Relaxed structures from a DFT study of S substituting for Ni at the (011) twin boundary in MnP-type NiSi

They can include metastable forms and reference structures, such as a clean host or a free molecule. Learned potentials proposed many of the starting structures, and made any amorphous part.

A periodic cell (Ni47SSi48), relaxed in r2SCAN:
96
Lattice="10.2221 0 0 0 10.034 0 0 0 11.1379" pbc="T T T"
Si 0.947 4.235 0.608
Si 0.947 7.468 0.608
Si 0.899 0.836 0.716
Si 6.057 0.836 0.67
Si 6.037 4.171 0.682
Si 6.037 7.534 0.681
Ni 2.527 2.508 1.237
Ni 7.662 2.522 1.248
Ni 2.556 5.852 1.245
Ni 2.527 9.199 1.236
Ni 7.662 9.183 1.247
Ni 7.635 5.853 1.259
Ni 5.084 2.486 1.937
Ni 10.217 2.623 1.853
Ni 5.083 5.853 1.936
Ni 10.205 5.852 1.932
Ni 10.218 9.08 1.853
Ni 5.085 9.219 1.937
Si 8.75 0.835 2.364
Si 3.44 0.837 2.547
Si 3.496 4.175 2.516
Si 8.604 4.188 2.525
Si 3.495 7.532 2.515
Si 8.603 7.518 2.526
Si 6.775 2.498 3.428
Si 1.694 2.572 3.41
Si 1.659 5.852 3.439
Si 6.762 5.852 3.441
Si 1.696 9.133 3.411
Si 6.775 9.204 3.428
Ni 5.163 0.835 4.037
Ni 0.067 4.17 4.041
Ni 5.178 4.168 4.032
Ni 0.068 7.535 4.04
Ni 5.177 7.537 4.032
S 9.855 0.833 4.464
Ni 2.602 0.836 4.722
Ni 7.647 0.835 4.721
Ni 2.636 4.218 4.724
Ni 7.701 4.182 4.714
Ni 2.638 7.487 4.724
Ni 7.7 7.52 4.714
Si 4.22 2.507 5.306
Si 4.248 5.852 5.298
Si 9.323 5.852 5.299
Si 4.22 9.197 5.307
Si 9.284 2.711 5.459
Si 9.282 8.992 5.458
Si 0.959 4.206 6.239
Si 6.02 4.174 6.237
Si 0.96 7.499 6.238
Si 6.019 7.532 6.237
Si 6.008 0.835 6.253
Si 1.084 0.835 6.519
Ni 2.549 2.553 6.826
Ni 2.558 5.852 6.816
Ni 7.632 5.853 6.817
Ni 2.548 9.153 6.826
Ni 7.602 2.518 6.874
Ni 7.602 9.186 6.874
Ni 5.084 2.503 7.519
Ni 10.199 2.549 7.545
Ni 5.093 5.853 7.5
Ni 10.197 5.853 7.494
Ni 5.084 9.202 7.52
Ni 10.199 9.152 7.545
Si 3.482 0.836 8.101
Si 8.593 0.835 8.106
Si 3.507 4.192 8.102
Si 8.568 4.207 8.12
Si 3.507 7.514 8.101
Si 8.567 7.497 8.121
Si 1.671 2.519 9.045
Si 1.677 5.852 8.999
Si 6.757 5.851 9.028
Si 1.671 9.185 9.045
Si 6.761 2.503 9.056
Si 6.762 9.2 9.056
Ni 0.06 0.836 9.615
Ni 5.167 0.836 9.618
Ni 0.063 4.212 9.574
Ni 5.174 4.178 9.619
Ni 0.064 7.493 9.574
Ni 5.174 7.526 9.618
Ni 2.596 0.835 10.306
Ni 7.746 0.835 10.31
Ni 2.639 4.194 10.279
Ni 7.713 4.186 10.299
Ni 2.64 7.511 10.278
Ni 7.713 7.517 10.299
Si 9.341 2.545 10.842
Si 9.34 9.158 10.841
Si 4.218 2.503 10.88
Si 4.235 5.852 10.877
Si 9.309 5.852 10.867
Si 4.218 9.201 10.879

A periodic cell (Ni79SSi80), relaxed in r2SCAN with the first 24 atoms held:
160
Lattice="5.111 6.4961 0 -5.111 6.4961 0 0 0 28.746" pbc="T T T"
Ni 1.278 2.086 0
Ni -1.278 2.733 0
Ni -1.278 5.334 0
Ni 3.833 5.334 0
Ni -3.833 5.981 0
Ni 1.278 5.981 0
Ni 1.278 8.582 0
Ni -1.278 9.229 0
Si -0.401 0.762 0.951
Si 0.401 4.01 0.951
Si -0.401 7.258 0.951
Si 0.401 10.507 0.951
Si -2.846 5.54 1.96
Si 2.265 5.54 1.96
Si -2.265 8.788 1.96
Si 2.846 8.788 1.96
Si -0.291 2.292 26.787
Si 0.291 5.54 26.787
Si -0.291 8.788 26.787
Si 0.291 12.036 26.787
Si -2.956 4.011 27.796
Si 2.155 4.01 27.796
Si -2.155 7.258 27.796
Si 2.956 7.258 27.796
Ni -1.218 4.209 2.676
Ni -3.891 7.458 2.679
Ni 1.22 7.459 2.679
Ni -1.214 10.707 2.674
Ni 1.32 3.663 3.065
Ni -1.314 6.909 3.063
Ni 3.799 6.908 3.066
Ni 1.32 10.159 3.065
Si -0.343 2.342 3.828
Si 0.347 5.589 3.822
Si -0.339 8.838 3.823
Si 0.349 12.085 3.835
Si -2.184 3.979 4.778
Si 2.94 3.981 4.773
Si -2.918 7.224 4.776
Si 2.191 7.224 4.777
Ni 1.25 2.689 5.559
Ni -1.233 5.922 5.572
Ni 3.877 5.926 5.579
Ni 1.246 9.176 5.577
Ni -1.316 2.086 5.908
Ni -3.787 5.341 5.914
Ni 1.321 5.332 5.891
Ni -1.306 8.585 5.893
Si 0.374 0.808 6.661
Si -0.363 4.03 6.671
Si 0.372 7.284 6.668
Si -0.362 10.529 6.687
Si 2.906 5.671 7.642
Si -2.888 8.919 7.627
Si 2.196 8.895 7.649
Si -2.158 5.652 7.651
Ni 1.231 4.35 8.38
Ni -1.209 7.606 8.404
Ni 1.273 10.839 8.417
Ni 3.877 7.617 8.469
Ni -3.75 7.04 8.714
Ni 1.309 7.003 8.746
Ni -1.307 3.751 8.771
Ni -1.309 10.281 8.781
Si -0.292 12.217 9.351
Si 0.409 2.475 9.564
Si -0.351 5.699 9.567
Si 0.374 8.979 9.612
Si -2.881 4.136 10.521
Si 2.182 4.113 10.478
Si -2.157 7.334 10.461
Si 2.652 7.639 10.453
Ni -1.268 9.196 11.241
Ni -1.213 2.821 11.319
Ni -3.738 6.1 11.288
Ni 1.24 6.063 11.329
S 4.328 5.84 11.501
Ni 1.395 2.299 11.657
Ni -1.316 5.469 11.676
Ni 1.273 8.896 11.813
Si 0.364 4.214 12.414
Si -0.321 7.41 12.412
Si -0.188 1.147 12.6
Si -0.165 10.536 12.637
Si -2.934 5.764 13.427
Si -2.158 9.033 13.433
Si 2.952 9.005 13.45
Si 2.13 5.765 13.518
Ni 1.257 10.298 14.328
Ni 1.256 3.781 14.422
Ni -1.289 4.427 14.408
Ni -1.289 7.061 14.398
Ni 3.803 7.056 14.445
Ni -3.833 7.678 14.444
Ni 1.255 7.703 14.416
Ni -1.336 10.916 14.596
Si 0.383 12.249 15.348
Si -0.424 2.514 15.396
Si 0.369 5.769 15.366
Si -0.393 8.974 15.401
Si -2.863 4.189 16.33
Si 2.198 4.215 16.417
Si -2.269 7.457 16.377
Si 2.832 7.465 16.398
Ni 1.2 2.279 17.113
Ni -1.245 5.526 17.107
Ni 3.875 5.521 17.098
Ni 1.205 8.778 17.132
Ni -1.341 2.842 17.504
Ni -3.807 6.076 17.462
Ni 1.29 6.089 17.492
Ni -1.329 9.341 17.486
Si -0.362 0.896 18.247
Si 0.328 4.154 18.264
Si -0.375 7.401 18.256
Si 0.343 10.653 18.252
Si -2.205 5.754 19.198
Si 2.908 5.753 19.197
Si -2.936 9.005 19.204
Si 2.17 9.005 19.22
Ni -1.254 3.806 19.998
Ni -3.883 7.053 19.991
Ni 1.226 7.051 19.995
Ni -1.253 10.305 19.991
Ni 1.304 4.39 20.34
Ni -1.333 7.64 20.334
Ni 3.784 7.638 20.328
Ni 1.306 10.892 20.334
Si 0.352 2.442 21.104
Si -0.377 5.692 21.106
Si 0.35 8.941 21.105
Si -0.375 12.188 21.102
Si -2.202 4.059 22.072
Si 2.913 4.059 22.069
Si -2.927 7.305 22.069
Si 2.183 7.307 22.068
Ni -1.246 2.11 22.838
Ni -3.881 5.36 22.841
Ni 1.231 5.359 22.84
Ni -1.246 8.605 22.841
Ni 1.309 2.697 23.177
Ni -1.322 5.944 23.182
Ni 3.79 5.945 23.178
Ni 1.307 9.192 23.18
Si 0.363 0.748 23.971
Si -0.375 3.993 23.97
Si 0.364 7.242 23.971
Si -0.376 10.49 23.971
Si -2.907 5.594 24.919
Si 2.206 5.593 24.917
Si -2.212 8.842 24.918
Si 2.899 8.842 24.917
Ni 1.237 3.664 25.683
Ni -1.242 6.912 25.684
Ni 3.869 6.912 25.684
Ni 1.237 10.161 25.683
Ni -1.339 4.213 26.07
Ni -3.775 7.462 26.07
Ni 1.337 7.461 26.071
Ni -1.34 10.709 26.072

A periodic cell (Ni79SSi80), relaxed in r2SCAN with the first 24 atoms held:
160
Lattice="5.111 6.4961 0 -5.111 6.4961 0 0 0 28.746" pbc="T T T"
Ni 1.278 2.086 0
Ni -1.278 2.733 0
Ni -1.278 5.334 0
Ni 3.833 5.334 0
Ni -3.833 5.981 0
Ni 1.278 5.981 0
Ni 1.278 8.582 0
Ni -1.278 9.229 0
Si -0.401 0.762 0.951
Si 0.401 4.01 0.951
Si -0.401 7.258 0.951
Si 0.401 10.507 0.951
Si -2.846 5.54 1.96
Si 2.265 5.54 1.96
Si -2.265 8.788 1.96
Si 2.846 8.788 1.96
Si -0.291 2.292 26.787
Si 0.291 5.54 26.787
Si -0.291 8.788 26.787
Si 0.291 12.036 26.787
Si -2.956 4.011 27.796
Si 2.155 4.01 27.796
Si -2.155 7.258 27.796
Si 2.956 7.258 27.796
Ni -1.218 4.211 2.669
Ni -3.894 7.461 2.672
Ni 1.218 7.46 2.672
Ni -1.218 10.707 2.671
Ni 1.316 3.663 3.062
Ni -1.318 6.911 3.062
Ni 3.794 6.91 3.061
Ni 1.316 10.159 3.061
Si -0.347 2.343 3.822
Si 0.343 5.592 3.82
Si -0.345 8.839 3.822
Si 0.346 12.088 3.821
Si -2.188 3.986 4.768
Si 2.927 3.982 4.77
Si -2.928 7.233 4.771
Si 2.185 7.231 4.77
Ni 1.238 2.686 5.559
Ni -1.245 5.935 5.558
Ni 3.872 5.934 5.559
Ni 1.241 9.183 5.561
Ni -1.321 2.098 5.898
Ni -3.797 5.348 5.897
Ni 1.316 5.343 5.889
Ni -1.317 8.593 5.894
Si 0.358 0.8 6.669
Si -0.373 4.049 6.659
Si 0.363 7.292 6.665
Si -0.363 10.539 6.667
Si -2.2 5.677 7.633
Si 2.924 5.665 7.626
Si -2.916 8.914 7.627
Si 2.19 8.919 7.633
Ni 1.238 4.374 8.367
Ni -1.233 7.623 8.4
Ni 3.862 7.609 8.41
Ni 1.234 10.859 8.408
Ni -1.328 3.784 8.738
Ni -3.806 7.027 8.739
Ni 1.326 7.032 8.739
Ni -1.309 10.275 8.74
Si 0.357 2.495 9.494
Si -0.348 5.733 9.489
Si -0.377 12.219 9.543
Si 0.375 8.967 9.552
Si -2.925 4.081 10.482
Si 2.188 4.121 10.454
Si -2.214 7.346 10.479
Si 2.884 7.364 10.499
Ni -3.882 6.014 11.239
Ni -1.245 9.288 11.225
Ni -1.243 2.804 11.272
Ni 1.229 6.043 11.285
Ni 1.322 2.25 11.536
Ni -1.303 5.461 11.538
Ni 3.752 5.464 11.64
Ni 1.327 8.729 11.683
Si -0.35 0.917 12.298
Si 0.311 4.142 12.398
Si -0.333 7.394 12.395
Si 0.248 10.629 12.422
Si -2.804 5.383 13.217
Si -2.188 9.075 13.294
Si 2.134 5.747 13.414
Si 3.009 8.919 13.444
S -3.526 7.096 14.34
Ni 1.267 3.826 14.387
Ni -1.306 7.037 14.407
Ni 3.83 7.002 14.375
Ni 1.255 7.637 14.384
Ni 1.287 10.174 14.383
Ni -1.288 10.892 14.364
Ni -1.255 4.338 14.518
Si -0.437 8.958 15.339
Si -0.348 2.431 15.42
Si 0.393 5.744 15.375
Si 0.352 12.062 15.451
Si 2.858 7.417 16.347
Si -2.833 4.162 16.362
Si 2.226 4.165 16.374
Si -2.2 7.413 16.511
Ni -1.203 5.468 17.14
Ni 3.871 5.482 17.141
Ni 1.218 8.746 17.083
Ni 1.226 2.254 17.188
Ni -1.319 2.806 17.504
Ni -3.797 6.033 17.518
Ni 1.328 6.056 17.487
Ni -1.315 9.317 17.482
Si -0.352 0.87 18.258
Si 0.364 4.121 18.288
Si -0.321 7.377 18.27
Si 0.358 10.602 18.264
Si -2.185 5.732 19.226
Si 2.916 5.73 19.229
Si -2.919 8.995 19.249
Si 2.183 8.978 19.2
Ni -1.246 3.784 20.009
Ni -3.871 7.034 20.01
Ni 1.241 7.034 20.008
Ni -1.232 10.285 20.012
Ni -1.312 7.62 20.343
Ni 3.79 7.622 20.338
Ni 1.316 10.866 20.343
Ni 1.318 4.378 20.372
Si 0.358 2.424 21.117
Si -0.366 5.674 21.12
Si 0.366 8.921 21.115
Si -0.362 12.175 21.114
Si -2.193 4.049 22.08
Si 2.926 4.051 22.088
Si -2.917 7.299 22.079
Si 2.194 7.295 22.081
Ni -3.872 5.352 22.849
Ni -1.239 2.101 22.85
Ni 1.239 5.348 22.855
Ni -1.236 8.596 22.851
Ni 1.315 2.69 23.188
Ni -1.316 5.937 23.189
Ni 3.799 5.938 23.189
Ni 1.316 9.185 23.186
Si 0.371 0.741 23.977
Si -0.372 3.986 23.979
Si 0.371 7.234 23.976
Si -0.367 10.484 23.978
Si -2.902 5.592 24.925
Si 2.21 5.592 24.926
Si -2.208 8.84 24.924
Si 2.901 8.84 24.925
Ni 1.24 3.663 25.685
Ni -1.239 6.911 25.686
Ni 3.872 6.911 25.686
Ni 1.239 10.159 25.686
Ni -1.338 4.212 26.076
Ni -3.772 7.461 26.076
Ni 1.338 7.46 26.075
Ni -1.338 10.708 26.075

A periodic cell (Ni79SSi80), relaxed in r2SCAN with the first 24 atoms held:
160
Lattice="5.111 6.4961 0 -5.111 6.4961 0 0 0 28.746" pbc="T T T"
Ni 1.278 2.086 0
Ni -1.278 2.733 0
Ni -1.278 5.334 0
Ni 3.833 5.334 0
Ni -3.833 5.981 0
Ni 1.278 5.981 0
Ni 1.278 8.582 0
Ni -1.278 9.229 0
Si -0.401 0.762 0.951
Si 0.401 4.01 0.951
Si -0.401 7.258 0.951
Si 0.401 10.507 0.951
Si -2.846 5.54 1.96
Si 2.265 5.54 1.96
Si -2.265 8.788 1.96
Si 2.846 8.788 1.96
Si -0.291 2.292 26.787
Si 0.291 5.54 26.787
Si -0.291 8.788 26.787
Si 0.291 12.036 26.787
Si -2.956 4.011 27.796
Si 2.155 4.01 27.796
Si -2.155 7.258 27.796
Si 2.956 7.258 27.796
Ni -1.221 4.21 2.676
Ni -3.897 7.46 2.674
Ni 1.215 7.46 2.675
Ni -1.22 10.709 2.677
Ni 1.311 3.663 3.065
Ni -1.322 6.912 3.067
Ni 3.791 6.912 3.063
Ni 1.312 10.159 3.062
Si -0.353 2.343 3.832
Si 0.338 5.593 3.829
Si -0.351 8.841 3.825
Si 0.341 12.088 3.828
Si -2.197 3.993 4.776
Si 2.916 3.989 4.776
Si -2.939 7.237 4.776
Si 2.179 7.237 4.776
Ni 1.228 2.69 5.567
Ni -1.256 5.943 5.573
Ni 3.862 5.938 5.568
Ni 1.228 9.189 5.567
Ni -1.332 2.105 5.911
Ni -3.809 5.353 5.908
Ni 1.306 5.351 5.904
Ni -1.33 8.602 5.897
Si 0.349 0.806 6.686
Si -0.38 4.055 6.672
Si 0.352 7.301 6.669
Si -0.377 10.545 6.68
Si -2.221 5.684 7.647
Si 2.906 5.678 7.639
Si -2.931 8.933 7.641
Si 2.164 8.929 7.645
Ni 1.219 4.389 8.403
Ni -1.249 7.629 8.394
Ni 3.841 7.626 8.417
Ni 1.213 10.874 8.425
Ni -1.349 3.792 8.74
Ni 1.296 7.042 8.75
Ni -3.82 7.052 8.771
Ni -1.326 10.284 8.76
Si 0.332 2.509 9.507
Si -0.388 5.741 9.524
Si 0.351 8.981 9.571
Si -0.398 12.241 9.558
Si -2.935 4.146 10.496
Si 2.178 4.116 10.477
Si -2.189 7.37 10.485
Si 2.847 7.396 10.5
Ni -1.27 2.831 11.252
Ni 1.215 6.036 11.27
Ni -3.89 6.092 11.267
Ni -1.254 9.292 11.29
Ni 1.303 2.234 11.554
Ni -1.335 5.517 11.609
Ni 3.713 5.508 11.645
Ni 1.292 8.778 11.693
Si -0.389 0.95 12.297
Si 0.236 4.164 12.428
Si 0.251 10.712 12.381
Si -0.263 7.371 12.462
Si -2.337 9.335 13.245
Si -2.907 5.618 13.302
Si 2.088 5.8 13.422
Si 2.973 8.987 13.408
Ni -3.943 7.631 14.026
Ni 3.822 7.043 14.34
Ni 1.305 10.298 14.322
Ni 1.204 3.838 14.428
S -1.783 7.492 14.402
Ni 1.27 7.686 14.424
Ni -1.304 10.997 14.388
Ni -1.277 4.354 14.451
Si -0.363 2.436 15.345
Si 0.414 12.285 15.288
Si 0.389 5.758 15.402
Si -0.304 9.21 15.414
Si -2.818 4.185 16.319
Si 2.887 7.433 16.345
Si 2.249 4.209 16.369
Si -2.202 7.432 16.601
Ni -1.186 5.495 17.129
Ni 3.921 5.504 17.085
Ni 1.25 8.743 17.113
Ni 1.236 2.288 17.157
Ni -3.79 6.063 17.417
Ni -1.295 2.819 17.465
Ni 1.361 6.075 17.506
Ni -1.29 9.328 17.472
Si -0.34 0.884 18.225
Si 0.391 10.638 18.241
Si 0.371 4.144 18.273
Si -0.303 7.384 18.273
Si -2.182 5.738 19.205
Si 2.96 5.739 19.2
Si -2.908 9.018 19.236
Si 2.214 8.995 19.197
Ni -1.226 3.796 20.001
Ni 1.27 7.045 19.994
Ni -3.856 7.051 19.974
Ni -1.209 10.291 19.994
Ni 1.336 4.398 20.35
Ni -1.301 7.631 20.334
Ni 3.815 7.629 20.318
Ni 1.335 10.874 20.331
Si 0.375 2.44 21.104
Si -0.352 5.688 21.106
Si 0.383 8.927 21.107
Si -0.341 12.184 21.103
Si -2.181 4.054 22.074
Si 2.936 4.055 22.071
Si -2.91 7.301 22.062
Si 2.21 7.299 22.07
Ni -1.225 2.105 22.839
Ni -3.863 5.354 22.843
Ni 1.251 5.354 22.84
Ni -1.228 8.601 22.842
Ni 1.325 2.691 23.177
Ni -1.308 5.942 23.177
Ni 3.81 5.94 23.179
Ni 1.326 9.187 23.182
Si 0.379 0.743 23.972
Si -0.36 3.993 23.971
Si 0.378 7.236 23.97
Si -0.36 10.484 23.972
Si -2.896 5.593 24.921
Si 2.215 5.592 24.917
Si -2.204 8.841 24.918
Si 2.908 8.84 24.917
Ni 1.243 3.662 25.683
Ni -1.235 6.912 25.681
Ni 3.876 6.912 25.684
Ni 1.245 10.158 25.684
Ni -1.334 4.211 26.071
Ni -3.77 7.461 26.073
Ni 1.34 7.46 26.07
Ni -1.336 10.709 26.068

A periodic cell (Ni79SSi80), relaxed in r2SCAN with the first 24 atoms held:
160
Lattice="5.111 6.4961 0 -5.111 6.4961 0 0 0 28.746" pbc="T T T"
Ni 1.278 2.086 0
Ni -1.278 2.733 0
Ni -1.278 5.334 0
Ni 3.833 5.334 0
Ni -3.833 5.981 0
Ni 1.278 5.981 0
Ni 1.278 8.582 0
Ni -1.278 9.229 0
Si -0.401 0.762 0.951
Si 0.401 4.01 0.951
Si -0.401 7.258 0.951
Si 0.401 10.507 0.951
Si -2.846 5.54 1.96
Si 2.265 5.54 1.96
Si -2.265 8.788 1.96
Si 2.846 8.788 1.96
Si -0.291 2.292 26.787
Si 0.291 5.54 26.787
Si -0.291 8.788 26.787
Si 0.291 12.036 26.787
Si -2.956 4.011 27.796
Si 2.155 4.01 27.796
Si -2.155 7.258 27.796
Si 2.956 7.258 27.796
Ni -1.215 4.215 2.671
Ni -3.896 7.462 2.675
Ni 1.218 7.461 2.677
Ni -1.22 10.714 2.677
Ni 1.316 3.671 3.065
Ni -1.319 6.913 3.065
Ni 3.794 6.914 3.064
Ni 1.314 10.165 3.057
Si -0.346 2.35 3.827
Si 0.343 5.597 3.838
Si -0.357 8.849 3.819
Si 0.343 12.091 3.834
Si -2.182 4.005 4.767
Si 2.917 4.013 4.781
Si -2.937 7.247 4.776
Si 2.194 7.25 4.776
Ni 1.234 9.218 5.528
Ni 1.233 2.705 5.571
Ni -1.255 5.949 5.572
Ni 3.872 5.951 5.588
Ni -1.312 2.125 5.907
Ni -3.796 5.365 5.911
Ni 1.31 5.365 5.919
Ni -1.341 8.625 5.897
Si 0.345 7.34 6.617
Si 0.364 0.82 6.697
Si -0.371 4.065 6.7
Si -0.362 10.555 6.689
Si 2.179 8.947 7.597
Si -2.927 8.959 7.648
Si -2.203 5.701 7.658
Si 2.916 5.683 7.671
Ni 1.22 4.394 8.445
Ni 3.855 7.64 8.431
Ni -1.241 7.67 8.416
Ni 1.239 10.871 8.433
Ni 1.292 7.066 8.641
Ni -1.349 3.784 8.769
Ni -3.785 7.082 8.777
Ni -1.275 10.297 8.786
Si -0.407 5.774 9.492
Si -0.329 12.273 9.54
Si 0.341 2.501 9.618
Si 0.421 8.962 9.612
Si 2.235 3.949 10.431
Si 2.682 7.502 10.441
Si -2.936 4.207 10.536
Si -2.201 7.435 10.523
Ni -1.301 2.793 11.262
Ni -3.858 6.138 11.335
Ni -1.181 9.332 11.306
S 1.732 5.771 11.549
Ni -1.349 5.583 11.61
Ni 3.898 5.585 11.603
Ni 1.334 2.348 11.788
Ni 1.323 8.914 11.782
Si -0.283 0.978 12.443
Si -0.296 7.484 12.406
Si 0.27 10.76 12.503
Si -0.147 4.008 12.711
Si -2.904 5.686 13.445
Si -2.093 8.976 13.452
Si 2.955 8.959 13.468
Si 2.249 5.657 13.692
Ni 1.306 3.718 14.37
Ni -1.259 6.973 14.371
Ni 3.872 7.005 14.418
Ni -3.799 7.631 14.384
Ni 1.292 7.604 14.413
Ni 1.291 10.231 14.404
Ni -1.231 10.853 14.56
Ni -1.308 4.329 14.689
Si -0.34 2.394 15.409
Si 0.377 5.702 15.401
Si -0.361 8.902 15.387
Si 0.443 12.215 15.367
Si -2.911 4.135 16.434
Si 2.251 4.128 16.399
Si -2.247 7.373 16.351
Si 2.866 7.394 16.39
Ni 1.246 2.2 17.141
Ni -1.225 5.442 17.141
Ni 3.904 5.461 17.11
Ni 1.223 8.688 17.147
Ni -1.303 2.786 17.481
Ni -3.786 6.024 17.495
Ni 1.326 6.013 17.488
Ni -1.303 9.257 17.483
Si -0.348 0.843 18.257
Si 0.371 4.084 18.269
Si -0.356 7.317 18.259
Si 0.35 10.584 18.27
Si -2.187 5.703 19.223
Si 2.933 5.703 19.203
Si -2.906 8.949 19.222
Si 2.203 8.955 19.22
Ni -1.231 3.76 19.998
Ni -3.867 7.004 20.001
Ni 1.25 7.004 19.994
Ni -1.233 10.255 20.003
Ni 1.328 4.343 20.346
Ni -1.311 7.591 20.34
Ni 3.8 7.59 20.338
Ni 1.321 10.838 20.35
Si 0.365 2.397 21.108
Si -0.352 5.648 21.109
Si 0.365 8.89 21.11
Si -0.358 12.143 21.11
Si -2.183 4.029 22.076
Si 2.928 4.028 22.08
Si -2.914 7.276 22.075
Si 2.197 7.275 22.073
Ni -1.234 2.08 22.847
Ni -3.867 5.33 22.846
Ni 1.245 5.33 22.847
Ni -1.234 8.574 22.85
Ni 1.318 2.671 23.18
Ni -1.309 5.917 23.181
Ni 3.801 5.918 23.183
Ni 1.319 9.166 23.179
Si 0.374 0.722 23.973
Si -0.366 3.969 23.974
Si 0.375 7.218 23.972
Si -0.365 10.464 23.972
Si -2.899 5.586 24.922
Si 2.212 5.587 24.923
Si -2.209 8.835 24.922
Si 2.903 8.834 24.921
Ni 1.241 3.659 25.684
Ni -1.238 6.907 25.682
Ni 3.873 6.907 25.684
Ni 1.242 10.154 25.684
Ni -1.336 4.209 26.071
Ni -3.772 7.457 26.072
Ni 1.338 7.457 26.072
Ni -1.336 10.706 26.069

A slab (Ni79SSi80), relaxed in r2SCAN with the first 24 atoms held:
160
Lattice="5.111 6.4961 0 -5.111 6.4961 0 0 0 40.47" pbc="T T F"
Si -0.293 2.347 19.711
Si 0.298 5.595 19.711
Si -0.293 8.843 19.711
Si 0.298 12.091 19.711
Si -2.95 4.055 20.719
Si 2.161 4.055 20.719
Si -2.156 7.303 20.719
Si 2.955 7.303 20.719
Ni 1.278 2.13 21.662
Ni -1.276 2.772 21.68
Ni -1.273 5.379 21.662
Ni 3.838 5.378 21.662
Ni -3.829 6.02 21.68
Ni 1.282 6.02 21.68
Ni 1.278 8.627 21.662
Ni -1.276 9.268 21.68
Si -0.399 0.802 22.62
Si 0.404 4.05 22.62
Si -0.399 7.298 22.62
Si 0.404 10.546 22.62
Si -2.842 5.568 23.636
Si 2.269 5.568 23.636
Si -2.263 8.816 23.636
Si 2.848 8.816 23.636
Si -2.957 5.707 6.501
Si 2.154 5.707 6.501
Si -2.151 8.956 6.502
Si 2.96 8.956 6.502
Ni 1.283 3.76 7.285
Ni -1.279 7.008 7.284
Ni 3.832 7.008 7.284
Ni 1.283 10.257 7.285
Ni -1.344 4.397 7.513
Ni -3.764 7.645 7.512
Ni 1.347 7.645 7.512
Ni -1.344 10.893 7.513
Si -0.348 2.46 8.21
Si 0.351 5.708 8.21
Si -0.348 8.956 8.21
Si 0.351 12.204 8.21
Si -2.886 4.222 9.26
Si 2.225 4.222 9.26
Si -2.222 7.47 9.26
Si 2.889 7.47 9.259
Ni 1.233 2.288 10.026
Ni -1.229 5.536 10.026
Ni 3.882 5.536 10.026
Ni 1.233 8.784 10.026
Ni -1.306 2.863 10.343
Ni -3.802 6.111 10.344
Ni 1.309 6.111 10.343
Ni -1.306 9.359 10.343
Si -0.356 0.926 11.128
Si 0.359 4.175 11.128
Si -0.356 7.423 11.129
Si 0.359 10.671 11.128
Si -2.198 5.815 12.092
Si 2.913 5.815 12.092
Si -2.909 9.062 12.092
Si 2.201 9.063 12.092
Ni -1.237 3.871 12.88
Ni -3.87 7.119 12.881
Ni 1.241 7.12 12.88
Ni -1.237 10.367 12.881
Ni 1.318 4.455 13.208
Ni -1.315 7.704 13.208
Ni 3.796 7.704 13.208
Ni 1.318 10.952 13.207
Si 0.365 2.511 13.997
Si -0.36 5.759 13.997
Si 0.365 9.007 13.998
Si -0.361 12.255 13.997
Si -2.194 4.118 14.961
Si 2.917 4.119 14.961
Si -2.913 7.367 14.962
Si 2.198 7.366 14.961
Ni -1.237 2.173 15.737
Ni -3.871 5.421 15.736
Ni 1.241 5.421 15.737
Ni -1.237 8.669 15.737
Ni 1.316 2.753 16.084
Ni -1.312 6.001 16.083
Ni 3.799 6.001 16.084
Ni 1.316 9.249 16.085
Si 0.368 0.806 16.875
Si -0.364 4.054 16.876
Si 0.368 7.302 16.875
Si -0.364 10.55 16.876
Si -2.903 5.648 17.824
Si 2.207 5.648 17.825
Si -2.203 8.897 17.825
Si 2.909 8.897 17.825
Ni 1.242 3.717 18.601
Ni -1.238 6.965 18.6
Ni 3.873 6.965 18.601
Ni 1.242 10.213 18.601
Ni -1.334 4.271 18.977
Ni -3.773 7.518 18.976
Ni 1.338 7.519 18.976
Ni -1.334 10.767 18.977
Ni -1.214 4.242 24.364
Ni -3.89 7.488 24.358
Ni 1.221 7.484 24.352
Ni -1.215 10.739 24.359
Ni 1.317 3.692 24.744
Ni -1.313 6.94 24.75
Ni 3.801 6.939 24.739
Ni 1.32 10.187 24.737
Si -0.345 2.373 25.522
Si 0.345 5.619 25.527
Si -0.341 8.871 25.506
Si 0.35 12.114 25.512
Si -2.186 4.027 26.471
Si 2.925 4.019 26.468
Si -2.927 7.271 26.47
Si 2.207 7.269 26.458
Ni 1.247 9.219 27.244
Ni 1.236 2.722 27.262
Ni -1.252 5.964 27.29
Ni 3.883 5.959 27.256
Ni -1.319 2.149 27.614
Ni -3.798 5.384 27.6
Ni 1.324 5.386 27.606
Ni -1.322 8.637 27.583
Si 0.372 7.345 28.32
Si 0.343 0.835 28.385
Si -0.334 4.074 28.413
Si -0.319 10.557 28.409
Si 2.952 5.675 29.33
Si -2.918 8.942 29.341
Si -2.24 5.646 29.358
Si 2.173 8.96 29.356
Ni -1.239 7.605 30.041
Ni 1.28 4.381 30.155
Ni 3.847 7.635 30.161
Ni 1.224 10.866 30.268
Ni 1.326 7.018 30.359
Ni -3.8 7.053 30.423
Ni -1.333 3.763 30.465
Ni -1.305 10.282 30.465
Si -0.355 5.723 31.116
Si 0.368 2.506 31.217
Si 0.339 8.901 31.233
Si -0.423 12.255 31.283
Si -2.152 7.213 32.174
Si 2.356 4.026 32.331
Si 2.831 7.163 32.266
Si -2.921 3.817 32.391
Ni -3.821 5.827 32.693
Ni 1.132 5.863 32.833
Ni -1.183 2.53 33.038
Ni -1.18 9.099 32.992
Ni -1.286 5.205 33.085
Ni 1.324 1.98 33.164
Ni 1.229 8.467 33.255
Si -0.279 0.485 33.773
Si 0.439 3.94 33.844
Si 0 10.809 33.783
Si -0.456 7.13 33.962
S 4.329 5.614 35.364
